Relaxed surfaces of FeRu (P-6m2)

Miller indices refer to the conventional cell with roughly a = 2.6 Å, c = 4.2 Å. A slab's termination, or an adsorbate's site, needn't be the most stable one. Unless it was free, the lattice is the bulk crystal's, which may come from another functional.

A (0001) slab (12 Fe and 12 Ru atoms), relaxed in r2SCAN with the first 8 atoms held:
24
Lattice="4.6849 0 0 0 5.4273 0 0 0 24.5526" pbc="T T F"
Fe 2.334 1.375 11.263
Fe 4.677 2.695 11.263
Fe 2.334 4.089 11.263
Fe 4.677 5.409 11.263
Ru 1.57 0.016 13.29
Ru 3.912 1.341 13.29
Ru 1.57 2.73 13.29
Ru 3.912 4.055 13.29
Fe 2.348 1.365 7.265
Fe 0.005 2.705 7.265
Fe 2.348 4.079 7.265
Fe 0.005 5.419 7.265
Ru 1.578 0.015 9.227
Ru 3.921 1.342 9.227
Ru 1.578 2.729 9.227
Ru 3.921 4.055 9.227
Fe 2.357 1.387 15.324
Fe 0.014 2.684 15.324
Fe 2.357 4.1 15.324
Fe 0.014 5.397 15.324
Ru 1.574 0.025 17.261
Ru 3.916 1.332 17.261
Ru 1.574 2.738 17.261
Ru 3.916 4.046 17.261
